Relaxed structures: P4/nmm InBi(001) on Im-3m W(100)

2 cells of InBi(001) on 5 of W(100), with [1-10] along [02-1]; the film is strained by +2.6% and +2.6% in the plane and −5.7% along its normal. The learned potential PET-MAD placed the film on the substrate, for up to three pairs of terminations. DFT then relaxed up to 6 Å on each side of the interface, with the rest of the substrate held and the rest of the film rigid, and the same atoms of each slab alone.

The interface (12 Bi, 12 In and 40 W atoms), relaxed in r2SCAN+rVV10:
64
Lattice="3.1589 6.3177 0 -6.3177 3.1589 0 0 0 40.32" pbc="T T F"
W -1.573 1.579 7.045
W -4.732 4.738 7.045
W -1.573 4.738 7.045
W 1.586 4.738 7.045
W -1.573 7.897 7.045
W -6.315 3.159 8.44
W -3.156 3.159 8.44
W 0.002 3.159 8.44
W -3.156 6.318 8.44
W 0.002 6.318 8.44
W -1.579 1.58 10.09
W -4.738 4.738 10.09
W -1.579 4.738 10.09
W 1.58 4.738 10.09
W -1.579 7.897 10.09
W 0 0 11.634
W -3.159 3.159 11.634
W 0 3.159 11.634
W -3.159 6.318 11.634
W 0 6.318 11.634
W -1.575 1.579 13.23
W -4.737 4.739 13.232
W -1.582 4.736 13.228
W 1.583 4.738 13.229
W -1.576 7.897 13.229
W -6.306 3.157 14.799
W -3.157 3.165 14.799
W 0.002 3.155 14.803
W -3.161 6.314 14.803
W 0.004 6.318 14.79
W -1.572 1.575 16.391
W -4.738 4.742 16.433
W -1.576 4.743 16.393
W 1.593 4.725 16.394
W -1.573 7.894 16.401
W -3.11 3.138 17.882
W -0.074 3.203 17.912
W 0.043 6.3 17.879
W 3.128 6.263 17.895
W -3.145 6.374 17.923
In -4.83 4.752 19.747
Bi -1.316 7.849 19.843
In -1.729 4.51 19.917
Bi 1.517 4.851 19.909
Bi 0.578 1.495 22.604
Bi -1.561 5.109 22.825
In 1.202 6.219 22.759
In -1.892 8.092 22.904
Bi -2.698 2.39 24.803
Bi -4.277 7.128 24.803
In -0.331 3.181 26.638
In -3.491 4.759 26.644
In 1.248 6.339 26.644
In -1.911 7.92 26.638
Bi -5.859 3.971 28.481
Bi -1.121 5.55 28.481
Bi -2.69 2.396 29.693
Bi -4.269 7.134 29.693
In -0.322 3.187 31.52
In -3.474 4.769 31.525
In 1.265 6.348 31.525
In -1.901 7.925 31.52
Bi -5.846 3.981 33.253
Bi -1.107 5.561 33.253

The strained slab of P4/nmm InBi(001) alone (12 Bi and 12 In atoms), relaxed in r2SCAN+rVV10:
24
Lattice="3.1589 6.3177 0 -6.3177 3.1589 0 0 0 26.88" pbc="T T F"
Bi -2.433 2.395 6.546
Bi -4.012 7.133 6.546
In -0.066 3.171 8.255
In -3.261 4.749 8.257
In 1.478 6.328 8.257
In -1.646 7.91 8.255
Bi -5.63 3.947 10.117
Bi -0.892 5.527 10.117
Bi -2.467 2.368 11.597
Bi -4.046 7.107 11.597
In -0.1 3.16 13.432
In -3.26 4.738 13.438
In 1.479 6.317 13.438
In -1.68 7.898 13.432
Bi -5.628 3.949 15.275
Bi -0.89 5.528 15.275
Bi -2.459 2.374 16.487
Bi -4.038 7.112 16.487
In -0.091 3.165 18.314
In -3.243 4.747 18.319
In 1.496 6.326 18.319
In -1.67 7.903 18.314
Bi -5.615 3.959 20.047
Bi -0.876 5.539 20.047
